Relaxed structures: Pbcn FeAl3Si2(001) on Fm-3m HoAs(100)

4 cells of FeAl3Si2(001) on 9 of HoAs(100), with [010] along [011]; the film is strained by +1.7% and +1.7% in the plane and −0.5% along its normal. The learned potential PET-MAD placed the film on the substrate, for up to three pairs of terminations. DFT then relaxed up to 6 Å on each side of the interface, with the rest of the substrate held and the rest of the film rigid, and the same atoms of each slab alone.

The interface (72 Al, 36 As, 24 Fe, 36 Ho and 48 Si atoms), relaxed in r2SCAN+rVV10:
216
Lattice="12.226 0 0 0 12.226 0 0 0 38.4" pbc="T T F"
As -0.001 0.005 7.368
As 4.074 0.005 7.368
As 8.15 0.005 7.368
As -0.001 4.081 7.368
As 4.074 4.081 7.368
As 8.15 4.081 7.368
As -0.001 8.156 7.368
As 4.074 8.156 7.368
As 8.15 8.156 7.368
Ho 2.035 2.044 7.512
Ho 6.11 2.044 7.512
Ho 10.186 2.044 7.512
Ho 2.035 6.12 7.512
Ho 6.11 6.12 7.512
Ho 10.186 6.12 7.512
Ho 2.035 10.195 7.512
Ho 6.11 10.195 7.512
Ho 10.186 10.195 7.512
Ho -0.001 0.004 10.314
Ho 4.075 0.004 10.314
Ho 8.15 0.004 10.314
As 2.035 2.042 10.344
As 6.111 2.042 10.344
As 10.186 2.042 10.344
Ho -0.001 4.079 10.314
Ho 4.075 4.079 10.314
Ho 8.15 4.079 10.314
As 2.035 6.117 10.344
As 6.111 6.117 10.344
As 10.186 6.117 10.344
Ho -0.001 8.155 10.314
Ho 4.075 8.155 10.314
Ho 8.15 8.155 10.314
As 2.035 10.192 10.344
As 6.111 10.192 10.344
As 10.186 10.192 10.344
Ho 2.031 2.039 13.131
As 4.068 4.093 13.136
As 4.073 0.015 13.219
As 8.131 0.002 13.246
As 12.224 0.006 13.178
Ho 10.166 2.046 13.215
Ho 6.135 2.059 13.196
As 8.152 4.1 13.219
As 12.208 4.084 13.164
Ho 2.018 6.138 13.194
Ho 6.09 6.108 13.201
Ho 10.193 6.102 13.177
As 4.078 8.16 13.222
As 8.136 8.167 13.173
As 12.207 8.174 13.215
Ho 2.042 10.186 13.197
Ho 6.09 10.203 13.229
Ho 10.186 10.223 13.201
As 1.984 2.077 15.944
Ho 0.012 4.07 15.946
Ho 3.983 4.076 15.873
Ho 8.163 8.09 15.913
Ho 4.067 0.121 16.046
Ho 12.219 0.067 15.974
Ho 0.013 8.19 16.018
Ho 8.136 0.071 16.092
As 6.112 2.127 16.083
Ho 8.202 4.127 16.077
As 1.98 6.128 16.114
As 10.229 6.161 16.129
Ho 4.025 8.104 16.056
As 2.022 10.227 16.115
As 10.173 2.053 16.167
As 6.068 6.094 16.22
As 10.161 10.234 16.153
As 6.084 10.216 16.299
Al 2.187 2.266 18.332
Al 7.307 2.263 18.342
Al 10.712 5.149 18.354
Al 4.862 5.301 18.38
Al 2.098 9.048 18.377
Al 10.875 11.092 18.399
Al 7.682 8.991 18.549
Al 4.664 10.434 18.459
Al 4.326 1.115 19.267
Al 0.789 0.218 19.491
Al 10.091 1.526 19.516
Si 8.68 4.334 19.541
Al 6.975 0.056 19.613
Si 11.941 3.325 19.634
Al 0.963 6.341 19.599
Al 3.953 7.609 19.609
Si 2.728 4.514 19.703
Al 7.141 6.366 19.688
Al 10.02 7.604 19.69
Si 11.938 9.326 19.883
Si 5.738 3.278 19.982
Si 8.852 10.613 20.08
Si 2.704 10.725 20.069
Si 5.854 9.365 20.281
Fe 1.715 2.43 20.646
Fe 7.901 2.378 20.705
Fe 4.859 5.438 20.711
Fe 10.942 5.49 20.68
Fe 1.776 8.516 20.73
Fe 10.92 11.504 20.717
Fe 7.929 8.499 20.844
Fe 4.886 11.474 20.762
Si 2.82 0.472 21.506
Si 11.892 1.39 21.546
Si 8.907 0.417 21.553
Si 5.834 1.337 21.602
Al 10.029 3.296 21.601
Si 2.746 6.435 21.606
Si 11.946 7.449 21.581
Al 3.842 3.209 21.669
Al 0.836 4.569 21.667
Si 8.877 6.427 21.659
Si 5.849 7.379 21.678
Al 7.061 4.602 21.759
Al 0.827 10.738 21.792
Al 3.871 9.298 21.861
Al 10.108 9.29 21.872
Al 7.051 10.807 21.966
Al 1.632 2.408 23.018
Al 7.822 2.426 23.04
Al 10.856 5.393 23.038
Al 10.841 11.587 23.049
Al 4.714 5.359 23.052
Al 1.641 8.48 23.056
Al 7.821 8.49 23.103
Al 4.687 11.564 23.066
Al 2.479 0.166 24.317
Al 8.592 0.166 24.317
Al 5.552 1.527 24.326
Al 11.665 1.527 24.326
Al 2.479 6.279 24.317
Al 8.592 6.279 24.317
Al 5.552 7.64 24.326
Al 11.665 7.64 24.326
Si 3.686 3.375 24.498
Si 9.799 3.375 24.498
Si 0.621 4.427 24.506
Si 6.734 4.427 24.506
Si 3.686 9.488 24.498
Si 9.799 9.488 24.498
Si 0.621 10.54 24.506
Si 6.734 10.54 24.506
Fe 1.6 2.38 25.383
Fe 7.713 2.38 25.383
Fe 4.658 5.437 25.386
Fe 10.771 5.437 25.386
Fe 1.6 8.493 25.383
Fe 7.713 8.493 25.383
Fe 4.658 11.55 25.386
Fe 10.771 11.55 25.386
Si 0.632 0.319 26.272
Si 6.745 0.319 26.272
Si 3.675 1.368 26.268
Si 9.788 1.368 26.268
Si 0.632 6.432 26.272
Si 6.745 6.432 26.272
Si 3.675 7.481 26.268
Si 9.788 7.481 26.268
Al 5.53 3.222 26.449
Al 11.643 3.222 26.449
Al 2.496 4.59 26.449
Al 8.609 4.59 26.449
Al 5.53 9.335 26.449
Al 11.643 9.335 26.449
Al 2.496 10.703 26.449
Al 8.609 10.703 26.449
Al 1.652 2.385 27.71
Al 7.765 2.385 27.71
Al 4.723 5.439 27.713
Al 10.836 5.439 27.713
Al 1.652 8.498 27.71
Al 7.765 8.498 27.71
Al 4.723 11.552 27.713
Al 10.836 11.552 27.713
Al 3.914 1.567 28.944
Al 10.027 1.567 28.944
Al 3.914 7.679 28.944
Al 10.027 7.679 28.944
Al 0.863 0.149 28.954
Al 6.976 0.149 28.954
Al 0.863 6.262 28.954
Al 6.976 6.262 28.954
Si 5.793 3.406 29.134
Si 11.906 3.406 29.134
Si 2.737 4.414 29.131
Si 8.85 4.414 29.131
Si 5.793 9.519 29.134
Si 11.906 9.519 29.134
Si 2.737 10.527 29.131
Si 8.85 10.527 29.131
Fe 1.776 2.356 30.02
Fe 7.889 2.356 30.02
Fe 4.834 5.469 30.021
Fe 10.947 5.469 30.021
Fe 1.776 8.469 30.02
Fe 7.889 8.469 30.02
Fe 4.834 11.582 30.021
Fe 10.947 11.582 30.021
Si 2.731 0.257 30.772
Si 8.844 0.257 30.772
Si 5.773 1.454 30.773
Si 11.886 1.454 30.773
Si 2.731 6.37 30.772
Si 8.844 6.37 30.772
Si 5.773 7.567 30.773
Si 11.886 7.567 30.773
Al 3.949 3.286 31.038
Al 10.062 3.286 31.038
Al 0.897 4.535 31.04
Al 7.01 4.535 31.04
Al 3.949 9.399 31.038
Al 10.062 9.399 31.038
Al 0.897 10.648 31.04
Al 7.01 10.648 31.04

The strained slab of Pbcn FeAl3Si2(001) alone (72 Al, 24 Fe and 48 Si atoms), relaxed in r2SCAN+rVV10:
144
Lattice="12.226 0 0 0 12.226 0 0 0 25.92" pbc="T T F"
Al 4.627 3.658 6.472
Al 4.624 9.738 6.455
Al 1.932 2.735 6.633
Al 7.266 2.69 6.627
Al 10.859 5.13 6.602
Al 1.929 8.84 6.633
Al 7.269 8.796 6.625
Al 10.859 11.241 6.602
Al 6.916 0.207 7.86
Al 0.915 0.288 7.893
Al 10.079 1.533 7.892
Al 6.916 6.317 7.86
Al 0.912 6.402 7.891
Al 10.079 7.645 7.89
Al 4 1.379 7.968
Al 3.998 7.489 7.969
Si 11.93 3.308 8.079
Si 8.777 4.518 8.07
Si 11.929 9.421 8.082
Si 8.775 10.631 8.069
Si 2.729 4.609 8.199
Si 2.732 10.72 8.194
Si 5.789 3.328 8.604
Si 5.788 9.444 8.596
Fe 7.874 2.432 9.03
Fe 10.925 5.458 9.022
Fe 7.873 8.545 9.029
Fe 10.925 11.571 9.021
Fe 1.737 2.418 9.068
Fe 4.815 5.398 9.056
Fe 1.737 8.531 9.068
Fe 4.815 11.512 9.057
Si 8.865 0.391 9.831
Si 8.866 6.505 9.83
Si 2.701 0.377 9.932
Si 11.888 1.387 9.878
Si 2.7 6.49 9.933
Si 11.887 7.5 9.878
Si 5.831 1.279 9.961
Al 10.016 3.282 10.023
Si 5.831 7.396 9.958
Al 10.015 9.396 10.022
Al 3.795 3.227 10.133
Al 0.813 4.604 10.056
Al 3.796 9.34 10.131
Al 0.816 10.718 10.056
Al 7.085 4.732 10.19
Al 7.084 10.844 10.189
Al 10.818 5.449 11.345
Al 10.818 11.562 11.345
Al 1.588 2.414 11.372
Al 7.808 2.396 11.355
Al 4.688 5.43 11.37
Al 1.588 8.528 11.372
Al 7.807 8.509 11.354
Al 4.687 11.541 11.37
Al 2.444 0.177 12.62
Al 8.557 0.177 12.62
Al 5.517 1.539 12.629
Al 11.63 1.539 12.629
Al 2.444 6.29 12.62
Al 8.557 6.29 12.62
Al 5.517 7.652 12.629
Al 11.63 7.652 12.629
Si 3.651 3.386 12.802
Si 9.764 3.386 12.802
Si 0.586 4.439 12.809
Si 6.699 4.439 12.809
Si 3.651 9.499 12.802
Si 9.764 9.499 12.802
Si 0.586 10.552 12.809
Si 6.699 10.552 12.809
Fe 1.565 2.391 13.686
Fe 7.678 2.391 13.686
Fe 4.623 5.448 13.689
Fe 10.736 5.448 13.689
Fe 1.565 8.504 13.686
Fe 7.678 8.504 13.686
Fe 4.623 11.561 13.689
Fe 10.736 11.561 13.689
Si 0.597 0.33 14.575
Si 6.71 0.33 14.575
Si 3.64 1.379 14.572
Si 9.753 1.379 14.572
Si 0.597 6.443 14.575
Si 6.71 6.443 14.575
Si 3.64 7.492 14.572
Si 9.753 7.492 14.572
Al 5.495 3.233 14.752
Al 11.608 3.233 14.752
Al 2.461 4.601 14.752
Al 8.574 4.601 14.752
Al 5.495 9.346 14.752
Al 11.608 9.346 14.752
Al 2.461 10.714 14.752
Al 8.574 10.714 14.752
Al 1.617 2.397 16.013
Al 7.73 2.397 16.013
Al 4.688 5.451 16.017
Al 10.801 5.451 16.017
Al 1.617 8.51 16.013
Al 7.73 8.51 16.013
Al 4.688 11.564 16.017
Al 10.801 11.564 16.017
Al 3.879 1.578 17.247
Al 9.992 1.578 17.247
Al 3.879 7.691 17.247
Al 9.992 7.691 17.247
Al 0.828 0.16 17.257
Al 6.941 0.16 17.257
Al 0.828 6.273 17.257
Al 6.941 6.273 17.257
Si 5.758 3.417 17.437
Si 11.871 3.417 17.437
Si 2.702 4.425 17.434
Si 8.815 4.425 17.434
Si 5.758 9.53 17.437
Si 11.871 9.53 17.437
Si 2.702 10.538 17.434
Si 8.815 10.538 17.434
Fe 1.741 2.367 18.323
Fe 7.854 2.367 18.323
Fe 4.799 5.48 18.324
Fe 10.912 5.48 18.324
Fe 1.741 8.48 18.323
Fe 7.854 8.48 18.323
Fe 4.799 11.593 18.324
Fe 10.912 11.593 18.324
Si 2.695 0.269 19.075
Si 8.808 0.269 19.075
Si 5.738 1.466 19.076
Si 11.851 1.466 19.076
Si 2.695 6.382 19.075
Si 8.808 6.382 19.075
Si 5.738 7.579 19.076
Si 11.851 7.579 19.076
Al 3.914 3.298 19.341
Al 10.027 3.298 19.341
Al 0.862 4.546 19.343
Al 6.975 4.546 19.343
Al 3.914 9.411 19.341
Al 10.027 9.411 19.341
Al 0.862 10.659 19.343
Al 6.975 10.659 19.343

The interface (72 Al, 36 As, 24 Fe, 36 Ho and 48 Si atoms), relaxed in r2SCAN+rVV10:
216
Lattice="12.226 0 0 0 12.226 0 0 0 38.4" pbc="T T F"
As -0.001 0.005 6.971
As 4.074 0.005 6.971
As 8.15 0.005 6.971
As -0.001 4.081 6.971
As 4.074 4.081 6.971
As 8.15 4.081 6.971
As -0.001 8.156 6.971
As 4.074 8.156 6.971
As 8.15 8.156 6.971
Ho 2.035 2.044 7.114
Ho 6.11 2.044 7.114
Ho 10.186 2.044 7.114
Ho 2.035 6.12 7.114
Ho 6.11 6.12 7.114
Ho 10.186 6.12 7.114
Ho 2.035 10.195 7.114
Ho 6.11 10.195 7.114
Ho 10.186 10.195 7.114
Ho -0.001 0.004 9.917
Ho 4.075 0.004 9.917
Ho 8.15 0.004 9.917
As 2.035 2.042 9.946
As 6.111 2.042 9.946
As 10.186 2.042 9.946
Ho -0.001 4.079 9.917
Ho 4.075 4.079 9.917
Ho 8.15 4.079 9.917
As 2.035 6.117 9.946
As 6.111 6.117 9.946
As 10.186 6.117 9.946
Ho -0.001 8.155 9.917
Ho 4.075 8.155 9.917
Ho 8.15 8.155 9.917
As 2.035 10.192 9.946
As 6.111 10.192 9.946
As 10.186 10.192 9.946
Ho 10.19 2.047 12.733
Ho 6.112 10.166 12.738
As 12.209 12.218 12.746
Ho 2.03 2.032 12.768
Ho 6.112 2.054 12.794
As 4.075 4.081 12.765
As 8.147 4.099 12.796
As 12.214 4.089 12.78
Ho 2.048 6.106 12.799
Ho 6.118 6.141 12.847
Ho 10.165 6.143 12.812
As 0.008 8.137 12.77
Ho 2.029 10.177 12.81
Ho 10.174 10.15 12.809
As 4.08 12.215 12.815
As 4.055 8.143 12.914
As 8.152 8.132 12.9
As 8.158 12.224 12.855
Ho 12.219 0.087 15.492
Ho 3.909 3.998 15.532
Ho 0.024 8.002 15.537
As 6.257 10.015 15.463
Ho 4.018 0.036 15.632
As 10.171 2.07 15.581
Ho 0.037 4.088 15.567
Ho 8.207 4.093 15.573
As 1.987 2.024 15.675
As 6.123 2.059 15.714
Ho 8.16 12.202 15.695
As 2.021 6.056 15.826
As 10.27 10.139 15.755
As 1.938 10.211 15.823
As 10.225 6.072 15.863
Ho 4.037 8.133 15.884
As 6.043 5.988 15.973
Ho 8.267 8.092 16.472
Al 12.103 10.081 17.53
Al 5.972 3.789 17.598
Al 5.645 10.374 17.665
Al 11.016 2.229 17.83
Al 1.964 5.224 18.419
Al 10.986 6.311 18.41
Al 2.206 11.326 18.615
Al 4.901 0.367 18.697
Al 8.006 5.247 18.713
Al 4.99 6.364 18.681
Si 3.761 3.299 18.83
Al 8.082 11.228 18.833
Al 11.116 12.198 18.834
Si 0.728 8.075 18.866
Si 3.812 9.245 18.866
Si 0.927 2.082 19.045
Si 6.91 1.941 19.136
Si 6.818 8.216 19.106
Si 9.863 9.311 19.072
Si 9.671 3.451 19.294
Fe 11.98 4.113 19.627
Fe 2.839 7.249 19.73
Fe 2.846 1.189 19.804
Fe 9.023 1.179 19.792
Fe 8.943 7.296 19.779
Fe 11.987 10.234 19.827
Fe 5.89 4.23 19.861
Fe 5.921 10.299 19.939
Si 0.783 6.151 20.533
Si 3.783 5.207 20.595
Si 10.059 5.398 20.642
Si 0.823 0.065 20.662
Si 6.858 6.252 20.708
Al 1.957 9.468 20.73
Si 3.84 11.308 20.708
Si 6.835 0.105 20.77
Al 4.941 2.068 20.843
Al 11.169 8.011 20.81
Si 9.908 11.287 20.776
Al 11.17 1.935 20.852
Al 1.983 3.447 20.855
Al 4.932 8.135 20.871
Al 8.023 9.487 20.938
Al 7.912 3.408 20.988
Al 2.756 1.171 22.113
Al 8.872 1.168 22.119
Al 5.694 4.246 22.149
Al 11.93 4.201 22.072
Al 2.702 7.26 22.075
Al 8.859 7.28 22.118
Al 11.959 10.257 22.136
Al 5.77 10.291 22.183
Al 0.515 0.305 23.393
Al 6.628 0.305 23.393
Al 3.555 5.057 23.384
Al 9.668 5.057 23.384
Al 0.515 6.418 23.393
Al 6.628 6.418 23.393
Al 3.555 11.17 23.384
Al 9.668 11.17 23.384
Si 4.762 2.153 23.565
Si 10.875 2.153 23.565
Si 1.697 3.205 23.573
Si 7.81 3.205 23.573
Si 4.762 8.266 23.565
Si 10.875 8.266 23.565
Si 1.697 9.318 23.573
Si 7.81 9.318 23.573
Fe 2.676 1.158 24.45
Fe 8.789 1.158 24.45
Fe 5.734 4.215 24.453
Fe 11.847 4.215 24.453
Fe 2.676 7.271 24.45
Fe 8.789 7.271 24.45
Fe 5.734 10.328 24.453
Fe 11.847 10.328 24.453
Si 4.751 0.146 25.335
Si 10.864 0.146 25.335
Si 1.708 5.21 25.339
Si 7.821 5.21 25.339
Si 4.751 6.259 25.335
Si 10.864 6.259 25.335
Si 1.708 11.323 25.339
Si 7.821 11.323 25.339
Al 0.493 2 25.515
Al 6.606 2 25.515
Al 3.572 3.367 25.516
Al 9.685 3.367 25.516
Al 0.493 8.113 25.515
Al 6.606 8.113 25.515
Al 3.572 9.48 25.516
Al 9.685 9.48 25.516
Al 2.744 1.159 26.796
Al 8.857 1.159 26.796
Al 5.8 4.235 26.763
Al 11.913 4.235 26.763
Al 2.744 7.272 26.796
Al 8.857 7.272 26.796
Al 5.8 10.348 26.763
Al 11.913 10.348 26.763
Al 1.945 5.019 28.037
Al 8.058 5.019 28.037
Al 1.945 11.132 28.037
Al 8.058 11.132 28.037
Al 5.007 0.309 28.071
Al 11.12 0.309 28.071
Al 5.007 6.422 28.071
Al 11.12 6.422 28.071
Si 0.762 2.186 28.224
Si 6.875 2.186 28.224
Si 3.843 3.204 28.244
Si 9.956 3.204 28.244
Si 0.762 8.299 28.224
Si 6.875 8.299 28.224
Si 3.843 9.316 28.244
Si 9.956 9.316 28.244
Fe 5.923 4.208 29.043
Fe 12.036 4.208 29.043
Fe 5.923 10.321 29.043
Fe 12.036 10.321 29.043
Fe 2.859 1.141 29.116
Fe 8.972 1.141 29.116
Fe 2.859 7.255 29.116
Fe 8.972 7.255 29.116
Si 0.802 0.26 29.9
Si 6.915 0.26 29.9
Si 3.759 5.197 29.942
Si 9.871 5.197 29.942
Si 0.802 6.373 29.9
Si 6.915 6.373 29.9
Si 3.759 11.31 29.942
Si 9.871 11.31 29.942
Al 4.993 2.041 30.189
Al 11.106 2.041 30.189
Al 1.987 3.269 30.181
Al 8.1 3.269 30.181
Al 4.993 8.154 30.189
Al 11.106 8.154 30.189
Al 1.987 9.382 30.181
Al 8.1 9.382 30.181
Al 5.821 4.535 31.421
Al 11.934 4.535 31.421
Al 5.821 10.648 31.421
Al 11.934 10.648 31.421

The strained slab of Pbcn FeAl3Si2(001) alone (72 Al, 24 Fe and 48 Si atoms), relaxed in r2SCAN+rVV10:
144
Lattice="12.226 0 0 0 12.226 0 0 0 28" pbc="T T F"
Al 5.75 3.811 6.992
Al 11.863 3.81 6.992
Al 5.75 9.923 6.992
Al 11.864 9.924 6.992
Al 4.931 0.256 8.292
Al 11.043 0.257 8.292
Al 1.947 5.143 8.286
Al 8.061 5.143 8.286
Al 4.93 6.37 8.292
Al 11.044 6.369 8.292
Al 1.948 11.256 8.286
Al 8.06 11.256 8.286
Si 0.748 1.988 8.53
Si 6.86 1.989 8.53
Si 3.697 3.228 8.507
Si 9.81 3.227 8.507
Si 0.747 8.102 8.53
Si 6.861 8.101 8.53
Si 3.697 9.34 8.507
Si 9.81 9.341 8.507
Fe 2.812 1.148 9.344
Fe 8.924 1.147 9.344
Fe 2.811 7.26 9.344
Fe 8.925 7.261 9.344
Fe 5.871 4.208 9.373
Fe 11.984 4.207 9.373
Fe 5.871 10.32 9.373
Fe 11.984 10.321 9.373
Si 0.728 0.108 10.239
Si 6.84 0.107 10.239
Si 3.797 5.188 10.226
Si 9.91 5.188 10.226
Si 0.727 6.22 10.239
Si 6.84 6.221 10.239
Si 3.797 11.301 10.226
Si 9.91 11.301 10.226
Al 4.958 2.011 10.388
Al 11.07 2.011 10.388
Al 1.88 3.336 10.405
Al 7.993 3.337 10.405
Al 4.957 8.124 10.388
Al 11.071 8.124 10.388
Al 1.88 9.45 10.405
Al 7.993 9.449 10.405
Al 2.733 1.136 11.665
Al 8.845 1.135 11.665
Al 5.765 4.172 11.68
Al 11.878 4.172 11.68
Al 2.732 7.248 11.665
Al 8.846 7.249 11.665
Al 5.765 10.285 11.68
Al 11.878 10.285 11.68
Al 0.486 0.282 12.94
Al 6.599 0.282 12.94
Al 3.526 5.033 12.931
Al 9.639 5.033 12.931
Al 0.486 6.395 12.94
Al 6.599 6.395 12.94
Al 3.526 11.146 12.931
Al 9.639 11.146 12.931
Si 4.733 2.129 13.113
Si 10.846 2.129 13.113
Si 1.668 3.182 13.12
Si 7.781 3.182 13.12
Si 4.733 8.242 13.113
Si 10.846 8.242 13.113
Si 1.668 9.295 13.12
Si 7.781 9.295 13.12
Fe 2.647 1.134 13.998
Fe 8.76 1.134 13.998
Fe 5.705 4.191 14
Fe 11.818 4.191 14
Fe 2.647 7.247 13.998
Fe 8.76 7.247 13.998
Fe 5.705 10.304 14
Fe 11.818 10.304 14
Si 4.722 0.122 14.883
Si 10.835 0.122 14.883
Si 1.679 5.186 14.886
Si 7.792 5.186 14.886
Si 4.722 6.235 14.883
Si 10.835 6.235 14.883
Si 1.679 11.299 14.886
Si 7.792 11.299 14.886
Al 0.464 1.976 15.063
Al 6.577 1.976 15.063
Al 3.543 3.344 15.063
Al 9.656 3.344 15.063
Al 0.464 8.089 15.063
Al 6.577 8.089 15.063
Al 3.543 9.457 15.063
Al 9.656 9.457 15.063
Al 2.715 1.136 16.344
Al 8.828 1.136 16.344
Al 5.771 4.212 16.311
Al 11.884 4.212 16.311
Al 2.715 7.249 16.344
Al 8.828 7.249 16.344
Al 5.771 10.325 16.311
Al 11.884 10.325 16.311
Al 4.978 0.285 17.619
Al 11.091 0.285 17.619
Al 1.916 4.996 17.584
Al 8.029 4.996 17.584
Al 4.978 6.399 17.619
Al 11.091 6.399 17.619
Al 1.916 11.109 17.584
Al 8.029 11.109 17.584
Si 0.733 2.163 17.772
Si 6.846 2.163 17.772
Si 3.814 3.18 17.792
Si 9.927 3.18 17.792
Si 0.733 8.276 17.772
Si 6.846 8.276 17.772
Si 3.814 9.293 17.792
Si 9.927 9.293 17.792
Fe 5.894 4.185 18.59
Fe 12.007 4.185 18.59
Fe 5.894 10.298 18.59
Fe 12.007 10.298 18.59
Fe 2.83 1.118 18.663
Fe 8.943 1.118 18.663
Fe 2.83 7.231 18.663
Fe 8.943 7.231 18.663
Si 0.772 0.237 19.448
Si 6.885 0.237 19.448
Si 0.772 6.35 19.448
Si 6.885 6.35 19.448
Si 3.729 5.174 19.489
Si 9.842 5.174 19.489
Si 3.729 11.287 19.489
Si 9.842 11.287 19.489
Al 4.964 2.017 19.737
Al 11.077 2.017 19.737
Al 1.958 3.245 19.729
Al 8.071 3.245 19.729
Al 4.964 8.13 19.737
Al 11.077 8.13 19.737
Al 1.958 9.358 19.729
Al 8.071 9.358 19.729
Al 5.792 4.512 20.968
Al 11.905 4.512 20.968
Al 5.792 10.625 20.968
Al 11.905 10.625 20.968

The interface (72 Al, 36 As, 24 Fe, 36 Ho and 48 Si atoms), relaxed in r2SCAN+rVV10:
216
Lattice="12.226 0 0 0 12.226 0 0 0 38.4" pbc="T T F"
As -0.001 0.005 7.201
As 4.074 0.005 7.201
As 8.15 0.005 7.201
As -0.001 4.081 7.201
As 4.074 4.081 7.201
As 8.15 4.081 7.201
As -0.001 8.156 7.201
As 4.074 8.156 7.201
As 8.15 8.156 7.201
Ho 2.035 2.044 7.345
Ho 6.11 2.044 7.345
Ho 10.186 2.044 7.345
Ho 2.035 6.12 7.345
Ho 6.11 6.12 7.345
Ho 10.186 6.12 7.345
Ho 2.035 10.195 7.345
Ho 6.11 10.195 7.345
Ho 10.186 10.195 7.345
Ho -0.001 0.004 10.147
Ho 4.075 0.004 10.147
Ho 8.15 0.004 10.147
Ho -0.001 4.079 10.147
Ho 4.075 4.079 10.147
Ho 8.15 4.079 10.147
Ho -0.001 8.155 10.147
Ho 4.075 8.155 10.147
Ho 8.15 8.155 10.147
As 2.035 2.042 10.177
As 6.111 2.042 10.177
As 10.186 2.042 10.177
As 2.035 6.117 10.177
As 6.111 6.117 10.177
As 10.186 6.117 10.177
As 2.035 10.192 10.177
As 6.111 10.192 10.177
As 10.186 10.192 10.177
As 4.066 0.004 12.943
As -0.001 0.004 13.031
Ho 2.028 2.046 12.988
Ho 10.192 2.022 13.013
Ho 6.099 2.05 12.994
As 4.057 4.078 13.002
As 8.154 4.063 13.027
As 12.218 4.091 12.965
Ho 2.044 6.138 13.033
Ho 6.115 10.166 13.022
As 8.151 12.22 13.008
Ho 6.103 6.1 13.065
Ho 10.168 6.136 13.081
As 4.076 8.15 13.082
As 8.146 8.155 13.139
Ho 2.023 10.188 13.054
Ho 10.206 10.187 13.094
As 12.218 8.156 13.153
Ho 4.136 0.025 15.694
Ho 0.005 4.036 15.7
Ho 8.085 0.081 15.788
As 6.057 2.037 15.845
Ho 4.035 4.009 15.845
Ho 0.041 0.071 15.906
As 2.049 2.028 15.879
Ho 8.116 3.999 15.869
As 2.032 6.078 15.917
As 6.107 10.186 15.897
As 2.067 10.29 15.918
As 10.213 2.036 15.956
As 6.055 6.02 15.961
As 10.178 6.034 16.021
Ho 4.032 8.162 16.005
Ho 8.155 8.102 16.098
As 10.188 10.306 16.102
Ho 0.004 8.151 16.195
Si 1.635 2.576 18.335
Al 5.933 4.612 18.299
Al 2.709 5.675 18.33
Al 2.677 11.565 18.275
Al 11.889 10.469 18.439
Al 5.821 10.569 18.351
Si 4.716 1.307 18.483
Si 10.78 1.472 18.549
Al 8.952 5.643 18.481
Al 9.012 11.643 18.538
Al 11.991 4.463 18.599
Si 7.766 2.659 18.703
Si 4.685 7.486 18.823
Si 1.602 8.643 18.8
Si 10.847 7.572 18.93
Si 7.749 8.664 18.936
Fe 3.703 3.515 19.341
Fe 0.595 0.451 19.363
Fe 6.788 0.455 19.45
Fe 9.83 3.506 19.539
Fe 3.693 9.571 19.515
Fe 0.643 6.62 19.563
Fe 6.802 6.603 19.575
Fe 9.833 9.553 19.612
Al 2.763 1.329 20.268
Si 1.651 4.512 20.34
Si 4.695 5.508 20.315
Si 1.618 10.647 20.34
Si 4.645 11.683 20.306
Al 5.816 2.651 20.367
Si 7.732 4.529 20.406
Si 10.75 5.551 20.406
Si 7.696 10.657 20.392
Si 10.806 11.668 20.371
Al 8.949 1.288 20.5
Al 11.995 2.626 20.497
Al 2.808 7.349 20.592
Al 5.827 8.821 20.598
Al 8.931 7.349 20.673
Al 12.02 8.856 20.704
Al 3.614 3.426 21.734
Al 0.621 0.475 21.75
Al 6.637 0.519 21.774
Al 9.733 3.444 21.817
Al 0.563 6.53 21.832
Al 6.622 6.553 21.834
Al 3.586 9.638 21.809
Al 9.701 9.637 21.856
Al 1.389 4.328 23.049
Al 7.481 4.341 23.059
Al 4.408 5.66 23.058
Al 10.531 5.688 23.089
Al 1.357 10.487 23.066
Al 7.456 10.5 23.067
Al 4.43 11.83 23.057
Al 10.568 11.836 23.065
Si 2.568 1.441 23.25
Si 8.681 1.441 23.25
Si 5.616 2.494 23.258
Si 11.729 2.494 23.258
Si 2.568 7.554 23.25
Si 8.681 7.554 23.25
Si 5.616 8.607 23.258
Si 11.729 8.607 23.258
Fe 0.482 0.446 24.135
Fe 6.595 0.446 24.135
Fe 3.541 3.503 24.137
Fe 9.653 3.503 24.137
Fe 0.482 6.559 24.135
Fe 6.595 6.559 24.135
Fe 3.541 9.616 24.137
Fe 9.653 9.616 24.137
Si 5.627 4.498 25.024
Si 11.74 4.498 25.024
Si 2.558 5.547 25.02
Si 8.671 5.547 25.02
Si 5.627 10.611 25.024
Si 11.74 10.611 25.024
Si 2.558 11.66 25.02
Si 8.671 11.66 25.02
Al 4.412 1.288 25.2
Al 10.526 1.288 25.2
Al 1.378 2.656 25.201
Al 7.491 2.656 25.201
Al 4.412 7.401 25.2
Al 10.526 7.401 25.2
Al 1.378 8.769 25.201
Al 7.491 8.769 25.201
Al 0.542 0.432 26.461
Al 6.655 0.432 26.461
Al 3.609 3.527 26.464
Al 9.722 3.527 26.464
Al 0.542 6.545 26.461
Al 6.655 6.545 26.461
Al 3.609 9.639 26.464
Al 9.722 9.639 26.464
Al 5.881 4.308 27.724
Al 11.994 4.308 27.724
Al 2.823 5.766 27.717
Al 8.936 5.766 27.717
Al 5.881 10.421 27.724
Al 11.994 10.421 27.724
Al 2.823 11.879 27.717
Al 8.936 11.879 27.717
Si 4.716 1.501 27.92
Si 10.829 1.501 27.92
Si 1.66 2.453 27.919
Si 7.773 2.453 27.919
Si 4.716 7.614 27.92
Si 10.829 7.614 27.92
Si 1.66 8.566 27.919
Si 7.773 8.566 27.919
Fe 0.684 0.432 28.781
Fe 6.798 0.432 28.781
Fe 3.743 3.523 28.782
Fe 9.856 3.523 28.782
Fe 0.684 6.545 28.781
Fe 6.798 6.545 28.781
Fe 3.743 9.636 28.782
Fe 9.856 9.636 28.782
Si 1.651 4.415 29.569
Si 7.764 4.415 29.569
Si 4.699 5.649 29.576
Si 10.812 5.649 29.576
Si 1.651 10.528 29.569
Si 7.764 10.528 29.569
Si 4.699 11.762 29.576
Si 10.812 11.762 29.576
Al 2.853 1.376 29.926
Al 8.966 1.376 29.926
Al 5.911 2.576 29.925
Al 12.024 2.576 29.925
Al 2.853 7.489 29.926
Al 8.966 7.489 29.926
Al 5.911 8.689 29.925
Al 12.024 8.689 29.925
Al 0.617 0.014 31.201
Al 6.73 0.014 31.201
Al 3.678 3.925 31.206
Al 9.791 3.925 31.206
Al 0.617 6.127 31.201
Al 6.73 6.127 31.201
Al 3.678 10.038 31.206
Al 9.791 10.038 31.206
